Relaxed structures from a DFT study of these cases:
- tetrakis(dimethylamido)hafnium adsorbed on a full inhibitor layer of butyltrihydroxysilane (bound by Si(nBu)(OH)3 + H* → SiC4H11O2* + H2O; 2.8 per nm²) on amorphous SiO2 with 4.1 OH per nm²
- the reaction O-H* + Hf(NMe2)4 → O-Hf(NMe2)3* + HNMe2 (Hf(NMe2)4 = tetrakis(dimethylamido)hafnium) at a full inhibitor layer of butyltrihydroxysilane (bound by Si(nBu)(OH)3 + H* → SiC4H11O2* + H2O; 2.8 per nm²) on amorphous SiO2 with 4.1 OH per nm²
- the reaction [C4H10O2Si]H* + Hf(NMe2)4 → [C4H10O2Si]Hf(NMe2)3* + HNMe2 (Hf(NMe2)4 = tetrakis(dimethylamido)hafnium) at a full inhibitor layer of butyltrihydroxysilane (bound by Si(nBu)(OH)3 + H* → SiC4H11O2* + H2O; 2.8 per nm²) on amorphous SiO2 with 4.1 OH per nm²
- tetrakis(dimethylamido)hafnium adsorbed on a full inhibitor layer of butyltrihydroxysilane (bound by Si(nBu)(OH)3 + H* → SiC4H11O2* + H2O; 2.8 per nm²), less one molecule per cell, on amorphous SiO2 with 4.1 OH per nm²
- the reaction O-H* + Hf(NMe2)4 → O-Hf(NMe2)3* + HNMe2 (Hf(NMe2)4 = tetrakis(dimethylamido)hafnium) at a full inhibitor layer of butyltrihydroxysilane (bound by Si(nBu)(OH)3 + H* → SiC4H11O2* + H2O; 2.8 per nm²), less one molecule per cell, on amorphous SiO2 with 4.1 OH per nm²
- the reaction [C4H10O2Si]H* + Hf(NMe2)4 → [C4H10O2Si]Hf(NMe2)3* + HNMe2 (Hf(NMe2)4 = tetrakis(dimethylamido)hafnium) at a full inhibitor layer of butyltrihydroxysilane (bound by Si(nBu)(OH)3 + H* → SiC4H11O2* + H2O; 2.8 per nm²), less one molecule per cell, on amorphous SiO2 with 4.1 OH per nm²

They can include metastable forms and reference structures, such as a clean host or a free molecule. Learned potentials proposed many of the starting structures, and made any amorphous part.

A slab (C16H52O68Si33), relaxed in r2SCAN+rVV10 with the first 34 atoms held:
169
Lattice="12.0481 0 0 -0.1842 12.0409 0 0 0 30" pbc="T T F"
H 6.495 8.504 6
H 1.397 2.37 6.221
H 5.891 4.253 6.189
H 11.44 11.547 6.235
O 0.269 11.591 6.618
O 0.771 2.226 6.933
O 8.161 3.645 7.092
H 10.633 4.226 7.212
Si 6.606 3.958 7.436
Si 6.571 8.685 7.449
Si 0.771 0.764 7.654
O 7.192 10.182 7.744
H 2.94 4.14 7.884
Si 9.444 3.98 8.027
O 5.941 2.668 8.148
O 7.549 7.546 8.092
O 5.076 8.57 8.086
O 2.237 0.405 8.21
O 6.488 5.182 8.481
O 9.145 0.083 8.704
O 11.695 0.874 8.784
O 9.067 5.368 8.81
O 3.884 10.753 8.875
O 9.703 2.679 8.951
Si 7.654 6.183 8.968
Si 7.948 10.878 9.001
Si 3.326 0.06 9.346
Si 10.2 1.178 9.301
Si 4.285 9.267 9.312
O 8.806 9.659 9.647
O 2.968 8.441 9.835
O 6.863 11.426 10.101
O 5.329 9.28 10.562
O 2.308 11.819 10.685
Si 3.017 4.305 9.339
O 2.991 5.897 9.513
O 4.469 1.169 9.665
Si 5.37 2.518 9.674
O 4.394 3.757 9.983
O 1.819 3.595 10.172
O 7.311 6.466 10.518
Si 2.825 7.04 10.613
O 6.535 2.628 10.821
O 10.322 1.074 10.898
Si 9.201 9.478 11.21
O 1.391 6.826 11.341
O 10.692 10.009 11.426
O 11.73 3.251 11.523
O 4.111 7.054 11.628
Si 1.294 3.336 11.684
O 9.01 7.974 11.737
Si 7.101 11.484 11.704
O 9.055 3.164 11.835
Si 10.47 2.328 11.909
Si 4.973 8.422 11.931
Si 7.598 2.425 12.035
Si 7.675 7.076 11.964
Si 1.998 0.316 12.121
O 7.95 0.856 12.05
O 8.181 10.361 12.104
O 1.979 1.954 12.253
O 0.288 11.898 12.278
O 6.408 7.958 12.521
O 1.633 4.602 12.666
Si 11.466 10.615 12.704
O 5.847 11.303 12.704
Si 1.099 6.145 12.8
O 3.973 9.28 12.867
O 8.039 5.936 13.022
O 0.429 9.434 13.133
O 2.705 11.646 13.274
O 10.753 1.803 13.393
O 11.623 6.174 13.373
H 4.505 5.987 13.533
O 7.158 2.757 13.558
H 9.344 3.8 13.799
O 1.864 7.181 13.813
O 10.393 11.184 13.797
Si 3.343 10.305 13.96
O 5.024 5.394 14.081
Si 1.11 8.553 14.322
H 7.928 10.224 14.347
Si 10.358 0.638 14.447
Si 5.946 11.277 14.362
O 9.313 4.279 14.635
Si 8.493 5.695 14.563
H 1.83 2.098 14.684
O 8.817 0.945 14.809
O 6.249 0.734 14.907
Si 7.437 1.82 14.892
Si 11.23 6.632 14.926
O 2.254 9.54 14.895
O 7.114 10.282 14.857
O 4.534 10.755 14.929
O 9.623 6.778 15.025
O 11.889 8.108 15.218
O 1.307 2.46 15.405
H 5.76 8.301 15.371
O 7.231 5.731 15.534
Si 5.585 5.883 15.537
O 11.337 0.723 15.705
H 4.112 7.822 15.789
O 11.893 5.613 15.978
C 5.169 7.62 15.992
O 7.356 2.671 16.226
H 1.958 3.867 16.192
H 1.976 11.669 16.343
H 9.712 3.82 16.415
Si 0.539 1.454 16.478
O 2.243 4.674 16.668
O 5.104 4.826 16.691
H 4.137 4.736 16.79
O 1.817 7.155 17.039
Si 1.054 5.7 17.116
C 1.694 0.194 17.157
O 9.612 3.454 17.309
H 8.306 9.555 17.345
H 9.987 10.063 17.273
H 7.712 11.988 17.253
H 9.559 0.477 17.363
H 6.12 9.931 17.372
C 5.46 7.887 17.477
H 4.389 9.751 17.501
H 11.123 2.764 17.598
H 1.509 7.831 17.648
H 0.022 10.741 17.638
H 2.512 0.729 17.654
O -0.021 2.382 17.665
Si 8.066 2.983 17.675
H 6.466 7.534 17.738
H 6.412 4.442 17.906
C 5.337 9.354 17.874
H 2.263 9.695 17.882
C 8.679 0.234 17.965
C 9.162 9.846 17.959
H 4.767 7.293 18.084
C 0.84 11.27 18.14
H 10.281 5.774 18.16
O 7.213 4.156 18.385
H 9.447 8.982 18.56
C 8.227 1.477 18.741
C 1.81 10.246 18.715
C 0.281 5.441 18.774
H 11.059 7.209 18.787
C 8.833 11.06 18.821
H 0.176 4.366 18.944
C 10.965 6.126 18.937
H 0.379 11.837 18.957
H 0.273 8.807 19.245
H 2.641 10.764 19.205
H 7.277 1.288 19.251
C 5.429 9.544 19.381
H 8.952 1.71 19.532
H 0.977 5.799 19.543
H 7.992 10.831 19.483
H 9.682 11.303 19.471
H 8.294 6.281 19.677
C 1.143 9.293 19.697
H 5.396 10.599 19.662
H 6.358 9.122 19.772
H 4.604 9.037 19.888
H 1.826 8.516 20.046
C 10.327 5.866 20.297
H 10.191 4.784 20.411
H 9.115 7.66 20.428
C 8.99 6.574 20.467
H 0.777 9.83 20.575
H 11.021 6.172 21.088
H 8.527 6.33 21.424

A slab (C16H52O68Si33), relaxed in r2SCAN+rVV10 with the first 34 atoms held:
169
Lattice="12.0481 0 0 -0.1842 12.0409 0 0 0 30" pbc="T T F"
H 6.495 8.504 6
H 1.397 2.37 6.221
H 5.891 4.253 6.189
H 11.44 11.547 6.236
O 0.269 11.591 6.618
O 0.771 2.226 6.933
O 8.161 3.645 7.092
H 10.633 4.226 7.212
Si 6.606 3.958 7.436
Si 6.571 8.685 7.449
Si 0.771 0.764 7.654
O 7.192 10.182 7.744
H 2.94 4.14 7.884
Si 9.444 3.98 8.027
O 5.941 2.668 8.148
O 7.549 7.546 8.092
O 5.076 8.57 8.086
O 2.237 0.405 8.21
O 6.488 5.182 8.481
O 9.145 0.083 8.704
O 11.695 0.874 8.784
O 9.067 5.368 8.81
O 3.884 10.753 8.875
O 9.703 2.679 8.951
Si 7.654 6.183 8.968
Si 7.948 10.878 9.001
Si 3.326 0.06 9.346
Si 10.2 1.178 9.301
Si 4.285 9.267 9.312
O 8.806 9.659 9.647
O 2.968 8.441 9.835
O 6.863 11.426 10.101
O 5.329 9.28 10.562
O 2.308 11.819 10.685
Si 3.018 4.302 9.338
O 3.034 5.896 9.497
O 4.48 1.16 9.662
Si 5.374 2.512 9.677
O 4.387 3.741 9.992
O 1.801 3.617 10.165
O 7.279 6.489 10.499
Si 2.843 7.032 10.6
O 6.536 2.626 10.834
O 10.33 1.076 10.9
Si 9.214 9.48 11.204
O 1.405 6.796 11.307
O 10.708 10.002 11.415
O 11.733 3.237 11.566
O 4.125 7.054 11.625
Si 1.303 3.321 11.683
O 9.019 7.97 11.716
Si 7.107 11.473 11.71
Si 10.478 2.304 11.943
O 9.061 3.15 11.881
Si 7.663 7.106 11.927
Si 4.966 8.436 11.938
O 7.971 0.843 12.032
Si 7.6 2.404 12.046
Si 2.015 0.307 12.134
O 8.188 10.35 12.104
O 1.99 1.941 12.217
O 0.31 11.863 12.303
O 6.414 7.985 12.514
O 1.658 4.585 12.663
Si 11.487 10.578 12.707
O 5.878 11.316 12.747
Si 1.129 6.128 12.772
O 3.971 9.297 12.863
O 8.001 5.933 12.957
O 0.405 9.366 13.146
H 4.696 5.853 13.236
O 11.649 6.162 13.337
O 2.737 11.63 13.262
O 10.751 1.756 13.425
O 7.157 2.695 13.581
H 9.225 3.863 13.743
O 1.904 7.158 13.773
O 10.408 11.131 13.803
O 5.117 5.336 13.931
Si 3.337 10.299 13.98
Si 1.142 8.505 14.318
H 7.891 10.14 14.448
Si 5.936 11.253 14.404
Si 10.361 0.574 14.466
Si 8.487 5.775 14.486
O 9.253 4.34 14.584
O 8.807 0.845 14.81
Si 7.468 1.769 14.914
Si 11.215 6.61 14.871
O 9.615 6.871 14.894
O 2.25 9.518 14.898
O 7.04 10.169 14.896
O 6.274 0.694 15
O 4.527 10.731 14.96
Si 5.566 6.038 15.328
O -0.08 8.009 15.258
H 5.839 8.301 15.347
O 5.16 7.617 15.363
O 7.227 5.927 15.478
O 11.261 0.663 15.767
O 11.654 5.481 15.926
H 2.101 1.795 16.015
O 1.862 0.875 16.17
O 7.482 2.663 16.238
H 10.228 3.657 16.206
H 3.833 4.792 16.506
C 4.858 5.094 16.745
H 5.412 4.148 16.795
O 1.812 6.511 16.843
H 0.328 10.194 16.805
Si 0.419 0.575 16.868
O 10.019 3.121 16.986
O 1.454 3.903 17.064
H 2.72 6.374 17.125
H 7.684 5.219 17.219
Si 0.705 5.346 17.153
Si 8.447 3.139 17.483
H 1.037 3.155 17.542
C 0.256 10.933 17.61
H 11.289 2.231 17.715
O 7.984 4.631 17.926
O 0.069 1.758 17.959
C 4.924 5.785 18.114
H 4.301 6.692 18.126
H 11.32 10.77 18.068
H 2.337 10.772 18.161
H 5.938 6.149 18.311
H 1.292 8.535 18.509
H 8.792 1.031 18.609
C 1.359 10.677 18.642
H 10.961 4.997 18.774
C 11.867 5.613 18.753
H 11.518 6.654 18.762
C 8.415 2.009 18.936
H 3.496 4.485 19.059
H 5.163 3.983 19.234
H 7.387 1.842 19.272
C 4.508 4.86 19.251
C 1.238 9.302 19.29
H 1.325 11.447 19.423
H 10.273 2.815 19.722
H 0.244 9.212 19.745
H 1.613 5.911 19.93
H 3.306 9.061 19.902
H 0.974 4.283 20.006
C 0.678 5.34 19.99
C 9.278 2.539 20.092
C 2.307 9.048 20.343
H 8.834 3.462 20.481
C 4.576 5.533 20.614
H 3.942 6.422 20.644
H 9.906 0.622 20.82
H 5.597 5.85 20.841
H 2.167 8.08 20.829
H 2.281 9.815 21.122
C 9.461 1.538 21.226
C -0.024 5.681 21.298
H 11.752 6.742 21.289
H 4.247 4.864 21.411
H 11.082 5.123 21.352
H 8.482 1.253 21.626
H 11.33 2.353 21.952
C 10.343 2.088 22.339
C 0.834 5.374 22.518
H 1.771 5.936 22.488
H 1.091 4.312 22.557
H 9.908 2.99 22.776
H 10.481 1.362 23.142
H 0.322 5.627 23.447

A slab (C24H76HfN4O68Si33), relaxed in r2SCAN+rVV10 with the first 34 atoms held:
206
Lattice="12.0481 0 0 -0.1842 12.0409 0 0 0 30" pbc="T T F"
H 6.495 8.504 6
H 1.397 2.37 6.221
H 5.891 4.253 6.189
H 11.44 11.547 6.236
O 0.269 11.591 6.618
O 0.771 2.226 6.933
O 8.161 3.645 7.092
H 10.633 4.226 7.212
Si 6.606 3.958 7.436
Si 6.571 8.685 7.449
Si 0.771 0.764 7.654
O 7.192 10.182 7.744
H 2.94 4.14 7.884
Si 9.444 3.98 8.027
O 5.941 2.668 8.148
O 7.549 7.546 8.092
O 5.076 8.57 8.086
O 2.237 0.405 8.21
O 6.488 5.182 8.481
O 9.145 0.083 8.704
O 11.695 0.874 8.784
O 9.067 5.368 8.81
O 3.884 10.753 8.875
O 9.703 2.679 8.951
Si 7.654 6.183 8.968
Si 7.948 10.878 9.001
Si 3.326 0.06 9.346
Si 10.2 1.178 9.301
Si 4.285 9.267 9.312
O 8.806 9.659 9.647
O 2.968 8.441 9.835
O 6.863 11.426 10.101
O 5.329 9.28 10.562
O 2.308 11.819 10.685
Si 3.005 4.312 9.333
O 3.055 5.904 9.502
O 4.484 1.158 9.67
Si 5.366 2.521 9.676
O 4.357 3.73 9.99
O 1.766 3.65 10.148
O 7.271 6.51 10.493
Si 2.843 7.038 10.602
O 6.521 2.703 10.832
O 10.298 1.05 10.901
Si 9.261 9.477 11.181
O 1.386 6.802 11.272
O 10.783 9.943 11.328
O 11.72 3.206 11.567
Si 1.282 3.343 11.666
O 4.107 7.078 11.65
O 9.013 7.981 11.723
O 9.07 3.143 11.841
Si 7.133 11.438 11.75
Si 10.465 2.276 11.943
Si 7.648 7.129 11.923
Si 4.96 8.461 11.947
O 7.847 0.876 12.027
Si 7.589 2.45 12.032
Si 1.993 0.352 12.096
O 8.329 10.427 12.073
O 2.002 1.98 12.201
O 0.28 11.93 12.211
O 6.405 8.006 12.527
O 1.61 4.606 12.648
Si 11.549 10.579 12.595
Si 1.085 6.146 12.734
O 7.961 5.937 12.942
O 3.959 9.334 12.854
O 6.073 11.106 12.944
O 0.561 9.427 12.982
O 2.702 11.68 13.224
H 4.675 5.928 13.271
O 11.6 6.206 13.288
O 10.721 1.715 13.431
O 7.26 2.791 13.594
H 9.201 3.856 13.747
O 1.869 7.169 13.735
O 10.494 11.062 13.737
O 5.108 5.321 13.881
Si 3.303 10.355 13.937
Si 1.145 8.556 14.225
Si 10.32 0.469 14.402
O 9.324 4.407 14.533
Si 8.451 5.781 14.465
Si 5.94 11.3 14.606
O 8.741 0.681 14.655
Si 7.513 1.742 14.849
Si 11.165 6.723 14.799
O 6.174 0.862 14.867
O 9.554 6.915 14.861
O 2.245 9.533 14.862
O 4.427 10.846 14.94
O 11.874 8.167 15.08
H 2.17 1.208 15.324
Si 5.523 5.738 15.393
O 7.198 5.867 15.478
H 9.373 9.47 15.459
O 1.778 0.437 15.743
O 4.845 7.181 15.747
O 6.827 10.528 15.68
O 11.118 0.543 15.785
O 11.671 5.717 15.946
H 10.283 3.874 15.98
H 4.083 3.975 16.148
O 1.764 4.142 16.14
H 2.866 6.743 16.123
O 7.764 2.521 16.227
H 7.708 8.283 16.155
O 1.978 6.775 16.508
C 9.338 9.421 16.543
H 1.446 3.317 16.561
H 5.733 3.622 16.622
C 4.987 4.419 16.575
H 5.021 7.708 16.581
Si 0.446 0.604 16.67
O 10.268 3.341 16.792
Si 1.044 5.463 16.762
H 4.108 12 16.757
H 10.255 8.953 16.903
H 3.561 9.951 16.932
H 9.31 10.451 16.914
N 8.147 8.656 16.991
H 4.972 1.545 17.114
H 11.66 2.581 17.212
O 0.461 2.09 17.358
Si 8.793 2.976 17.421
H 9.166 6.827 17.389
H 0.572 10.353 17.433
H 7.614 4.847 17.492
C 4.671 0.587 17.557
H 2.917 8.52 17.726
Hf 6.514 10.239 17.73
C 3.628 9.347 17.833
H 3.956 5.761 17.906
C 8.469 7.522 17.864
C 0.235 11.282 17.913
C 4.675 4.939 17.981
N 4.99 8.844 18.042
O 8.089 4.28 18.11
H 7.55 6.989 18.107
H 3.832 0.803 18.235
H 11.237 11.115 18.192
H 9.906 1.006 18.252
N 5.583 12.006 18.288
H 5.575 5.372 18.436
H 3.152 3.533 18.547
C 0.708 5.269 18.569
C 9.242 1.745 18.718
H 3.314 9.96 18.688
H 0.496 4.216 18.781
H 10.696 5.859 18.809
H 8.909 7.878 18.792
H 4.777 3.019 18.916
C 4.118 3.885 18.928
H 11.826 7.2 18.933
H 9.678 10.016 18.931
H 2.108 11.668 18.92
H 8.383 1.189 19.084
H 6.316 1.826 19.135
H 1.669 5.471 19.057
C 11.677 6.145 19.204
H 4.299 7.212 19.192
C 1.053 11.549 19.18
C 4.982 8.061 19.276
C 6.043 0.804 19.437
H 10.864 2.952 19.5
H 5.975 7.678 19.519
N 7.639 10.172 19.451
H 0.932 0.463 19.623
H 1.185 9.484 19.761
C 9.038 10.111 19.804
C 9.974 2.438 19.881
H 6.857 0.412 20.038
H 5.153 0.897 20.081
H 4.629 8.657 20.129
C 0.917 10.444 20.22
H 9.333 3.219 20.307
C 3.98 4.386 20.359
H 3.325 5.258 20.427
H 9.35 11.01 20.351
H 10.973 0.657 20.542
H 9.249 9.255 20.462
H -0.135 10.356 20.517
H 5.806 10.358 20.501
C 11.666 6.011 20.724
C 6.865 10.167 20.686
H 4.954 4.678 20.761
C 10.403 1.48 20.986
H 3.567 3.614 21.013
H 11.504 4.958 20.978
H 9.615 6.65 21.015
H 0.611 6.267 21.111
H 10.812 7.935 21.217
H 6.952 9.202 21.207
H 2.841 10.75 21.166
H 9.511 1.027 21.435
C 10.614 6.876 21.399
C 1.785 10.694 21.445
H 7.219 10.942 21.382
H 0.113 2.565 21.634
H 1.522 11.642 21.922
C 11.241 2.157 22.061
H 1.676 9.903 22.189
H 10.696 2.984 22.523
H 10.598 6.723 22.48
H 11.52 1.458 22.851

A slab (C22H69HfN3O68Si33), relaxed in r2SCAN+rVV10 with the first 34 atoms held:
196
Lattice="12.0481 0 0 -0.1842 12.0409 0 0 0 30" pbc="T T F"
H 6.495 8.504 6
H 1.397 2.37 6.221
H 5.891 4.253 6.189
H 11.44 11.547 6.236
O 0.269 11.591 6.618
O 0.771 2.226 6.933
O 8.161 3.645 7.092
H 10.633 4.226 7.212
Si 6.606 3.958 7.436
Si 6.571 8.685 7.449
Si 0.771 0.764 7.654
O 7.192 10.182 7.744
H 2.94 4.14 7.884
Si 9.444 3.98 8.027
O 5.941 2.668 8.148
O 7.549 7.546 8.092
O 5.076 8.57 8.086
O 2.237 0.405 8.21
O 6.488 5.182 8.481
O 9.145 0.083 8.704
O 11.695 0.874 8.784
O 9.067 5.368 8.81
O 3.884 10.753 8.875
O 9.703 2.679 8.951
Si 7.654 6.183 8.968
Si 7.948 10.878 9.001
Si 3.326 0.06 9.346
Si 10.2 1.178 9.301
Si 4.285 9.267 9.312
O 8.806 9.659 9.647
O 2.968 8.441 9.835
O 6.863 11.426 10.101
O 5.329 9.28 10.562
O 2.308 11.819 10.685
Si 3.012 4.307 9.339
O 3.031 5.9 9.508
O 4.48 1.162 9.666
Si 5.37 2.517 9.676
O 4.377 3.741 9.99
O 1.791 3.63 10.166
O 7.281 6.492 10.5
Si 2.841 7.038 10.608
O 6.535 2.662 10.827
O 10.31 1.052 10.9
Si 9.236 9.476 11.195
O 1.397 6.81 11.311
O 10.747 9.964 11.374
O 11.729 3.21 11.561
O 4.117 7.068 11.639
Si 1.293 3.327 11.681
O 9.021 7.971 11.715
Si 7.125 11.455 11.719
Si 10.477 2.277 11.944
O 9.076 3.14 11.852
Si 7.664 7.113 11.931
Si 4.971 8.446 11.947
O 7.904 0.86 12.049
Si 7.601 2.432 12.033
Si 1.998 0.324 12.117
O 8.254 10.385 12.087
O 1.996 1.956 12.218
O 0.29 11.889 12.25
O 6.413 7.984 12.522
O 1.614 4.594 12.668
Si 11.51 10.575 12.655
Si 1.092 6.139 12.766
O 5.934 11.202 12.791
O 3.985 9.295 12.896
O 7.997 5.933 12.957
O 0.477 9.394 13.084
H 4.755 5.815 13.179
O 2.707 11.625 13.232
O 11.608 6.198 13.325
O 10.747 1.726 13.429
O 7.223 2.773 13.578
H 9.25 3.847 13.727
O 5.111 5.179 13.81
O 1.87 7.153 13.786
O 10.45 11.093 13.773
Si 3.318 10.322 13.968
Si 1.128 8.527 14.292
Si 10.351 0.514 14.444
Si 5.927 11.292 14.439
Si 8.464 5.738 14.485
O 9.315 4.348 14.552
O 8.792 0.787 14.756
O 6.227 0.804 14.883
Si 7.508 1.779 14.866
Si 11.18 6.654 14.863
O 9.57 6.848 14.938
O 2.253 9.511 14.896
O 4.458 10.84 14.963
O 11.91 8.081 15.201
O 6.952 10.372 15.245
Si 5.5 5.631 15.322
H 1.987 1.871 15.478
O 7.173 5.783 15.458
O 4.838 7.087 15.636
O 1.838 0.954 15.738
O 11.217 0.582 15.78
O 11.696 5.577 15.939
H 10.381 3.744 16.146
H 2.834 6.543 16.126
O 7.627 2.613 16.226
H 3.891 4.072 16.178
H 5.201 7.592 16.428
H 8.522 8.585 16.423
H 5.498 3.466 16.504
O 1.6 3.895 16.48
C 4.885 4.368 16.532
Si 0.541 0.618 16.672
O 2.027 6.555 16.659
H 4.743 0.715 16.756
H 10.089 9.282 16.77
O 10.188 3.181 16.911
Si 0.973 5.344 16.907
H 1.371 10.468 16.888
H 1.275 3.165 17.047
H 7.708 5.162 17.141
C 9.17 8.918 17.247
Hf 6.712 10.204 17.233
H 3.754 9.447 17.304
Si 8.622 3.148 17.418
H 11.75 10.449 17.38
C 0.632 11.019 17.479
H 11.51 2.322 17.56
O 0.302 1.841 17.748
C 5.045 0.755 17.8
O 8.117 4.635 17.846
H 9.411 8.022 17.835
H 4.223 5.86 17.934
N 5.591 8.555 17.867
H 5.528 1.722 17.975
C 4.774 4.915 17.962
C 4.177 8.856 18.121
N 8.508 9.931 18.055
N 5.742 11.703 18.14
H 3.586 7.935 18.189
H 5.77 5.151 18.344
H 4.135 0.726 18.416
H 10.369 5.649 18.464
H 9.04 1.07 18.563
H 3.109 3.697 18.588
C 0.448 5.355 18.686
H 11.272 7.138 18.661
H 7.114 7.352 18.717
H 10.176 10.959 18.842
C 8.656 2.046 18.888
H 1.6 8.942 18.933
C 4.081 4.012 18.978
H 0.358 4.315 19.025
C 11.202 6.101 19.012
C 6.16 7.806 18.992
C 1.061 11.026 18.95
H 2.075 11.434 19.038
H 4.662 3.098 19.121
H 4.032 9.413 19.057
H 7.636 1.87 19.243
C 9.288 10.402 19.169
H 1.278 5.779 19.263
H 5.485 7.009 19.31
H -0.007 9.26 19.54
H 0.419 11.696 19.534
H 10.501 2.922 19.622
C 1.025 9.629 19.564
C 5.85 11.512 19.578
H 9.64 9.57 19.795
H 6.461 10.63 19.819
H 8.695 11.069 19.797
H 6.334 8.44 19.876
C 9.527 2.612 20.018
H 4.863 11.355 20.035
H 6.506 0.325 20.083
H 3.353 5.639 20.223
C 3.911 4.704 20.325
H 8.729 5.953 20.295
H 9.06 3.522 20.412
C 10.879 6.094 20.504
H 9.316 7.602 20.463
H 10.263 0.738 20.756
H 4.881 4.952 20.763
C 9.467 6.576 20.807
H 11.004 5.074 20.884
H 3.374 4.074 21.038
H 11.615 6.707 21.038
C 1.548 9.597 20.992
H 2.584 9.943 21.038
C 9.768 1.629 21.158
H 1.518 8.59 21.412
H 8.805 1.294 21.56
H 0.957 10.248 21.642
H 11.593 2.542 21.881
H 9.254 6.553 21.877
C 10.621 2.227 22.268
H 10.138 3.106 22.704
H 10.799 1.511 23.072

A slab (C16H52O68Si33), relaxed in r2SCAN+rVV10 with the first 34 atoms held:
169
Lattice="12.0481 0 0 -0.1842 12.0409 0 0 0 30" pbc="T T F"
H 6.495 8.504 6
H 1.397 2.37 6.221
H 5.891 4.253 6.189
H 11.44 11.547 6.236
O 0.269 11.591 6.618
O 0.771 2.226 6.933
O 8.161 3.645 7.092
H 10.633 4.226 7.212
Si 6.606 3.958 7.436
Si 6.571 8.685 7.449
Si 0.771 0.764 7.654
O 7.192 10.182 7.744
H 2.94 4.14 7.884
Si 9.444 3.98 8.027
O 5.941 2.668 8.148
O 7.549 7.546 8.092
O 5.076 8.57 8.086
O 2.237 0.405 8.21
O 6.488 5.182 8.481
O 9.145 0.083 8.704
O 11.695 0.874 8.784
O 9.067 5.368 8.81
O 3.884 10.753 8.875
O 9.703 2.679 8.951
Si 7.654 6.183 8.968
Si 7.948 10.878 9.001
Si 3.326 0.06 9.346
Si 10.2 1.178 9.301
Si 4.285 9.267 9.312
O 8.806 9.659 9.647
O 2.968 8.441 9.835
O 6.863 11.426 10.101
O 5.329 9.28 10.562
O 2.308 11.819 10.685
Si 3.019 4.31 9.332
O 3.028 5.903 9.486
O 4.474 1.164 9.663
Si 5.367 2.516 9.671
O 4.383 3.746 9.989
O 1.801 3.626 10.154
O 7.316 6.466 10.517
Si 2.836 7.033 10.595
O 6.528 2.634 10.822
O 10.315 1.08 10.9
Si 9.203 9.486 11.21
O 1.38 6.808 11.276
O 10.688 10.034 11.428
O 11.721 3.257 11.51
O 4.109 7.047 11.62
Si 1.287 3.34 11.665
O 9.022 7.978 11.735
Si 7.097 11.48 11.708
Si 10.465 2.335 11.908
O 9.043 3.165 11.854
Si 4.969 8.412 11.931
O 7.945 0.855 12.047
Si 7.586 2.42 12.037
Si 7.68 7.092 11.956
Si 2.002 0.329 12.121
O 8.179 10.361 12.106
O 1.988 1.964 12.206
O 0.29 11.914 12.282
O 6.414 7.965 12.509
O 1.619 4.609 12.648
Si 1.072 6.152 12.737
Si 11.461 10.638 12.707
O 5.855 11.308 12.726
O 3.967 9.296 12.839
O 8.03 5.945 13.017
O 0.406 9.45 13.147
O 11.592 6.19 13.3
O 2.703 11.654 13.284
O 10.757 1.825 13.396
O 7.111 2.749 13.555
O 1.839 7.19 13.742
H 9.305 3.814 13.768
O 10.395 11.21 13.807
Si 3.34 10.297 13.947
H 4.397 6.126 14.283
Si 1.1 8.546 14.309
Si 10.349 0.666 14.45
Si 5.94 11.274 14.383
H 7.954 10.281 14.473
O 9.241 4.252 14.625
Si 8.479 5.697 14.556
O 8.796 0.952 14.782
O 6.234 0.735 14.936
Si 7.421 1.826 14.898
Si 11.25 6.596 14.879
O 4.695 6.759 14.942
O 2.258 9.52 14.878
O 7.094 10.274 14.903
O 4.524 10.74 14.935
O 9.645 6.732 15.036
O 11.893 8.067 15.207
O 7.193 5.773 15.492
H 2.349 1.195 15.622
O 11.28 0.784 15.73
O -0.067 5.53 15.845
H 2.888 6.94 16.046
O 1.699 1.753 16.057
Si 5.762 6.285 16.108
O 7.368 2.675 16.24
H 2.088 3.476 16.265
O 2.354 4.414 16.346
H 9.806 3.813 16.417
O 2.105 6.962 16.615
H 6.712 8.426 16.568
Si 0.419 1.033 16.829
H 4.195 4.753 16.759
Si 1.283 5.562 16.822
H 4.253 8.817 16.846
H 1.263 10.854 16.847
O 5.127 5.004 16.905
H 9.875 10.117 17.115
H 9.446 0.497 17.248
C 6.096 7.744 17.167
O 9.678 3.442 17.303
H 7.631 11.941 17.401
H 8.299 9.516 17.602
C 0.691 11.449 17.57
H 11.116 2.592 17.739
Si 8.125 3.004 17.666
C 4.871 8.502 17.691
H 11.799 10.903 17.707
O 11.952 2.108 17.915
H 5.913 10.368 17.926
C 8.675 0.253 17.983
H 6.434 4.401 18.014
H 6.734 7.401 17.991
C 9.247 9.897 17.985
H 10.755 6.226 18.274
H 4.244 7.838 18.297
O 7.323 4.222 18.367
H 9.729 9.095 18.546
C 5.241 9.734 18.516
C 0.698 5.427 18.561
H 0.371 4.397 18.736
H -0.107 7.435 18.744
H 4.337 10.326 18.689
C 8.282 1.516 18.756
H 2.091 9.446 18.839
C 9.02 11.144 18.831
H 2.433 11.932 18.774
C 11.619 6.402 18.926
C 1.436 11.495 18.91
H 1.561 5.588 19.218
H 7.36 1.355 19.322
H 9.955 11.46 19.31
H 9.054 1.754 19.499
C 1.566 10.11 19.536
H 1.091 0.117 19.603
H 8.32 10.923 19.642
H 6.839 8.879 19.727
H 0.561 9.687 19.654
C 5.885 9.395 19.855
H 9.181 7.061 20.116
C 11.175 6.258 20.378
H 5.232 8.745 20.443
H 6.075 10.294 20.445
H 10.854 5.224 20.544
H 10.368 8.254 20.651
C 10.053 7.213 20.758
H 3.28 10.546 20.794
C 2.273 10.132 20.883
H -0.01 6.419 21.034
H 2.363 9.129 21.305
H 1.727 10.748 21.601
H 9.734 7.067 21.791
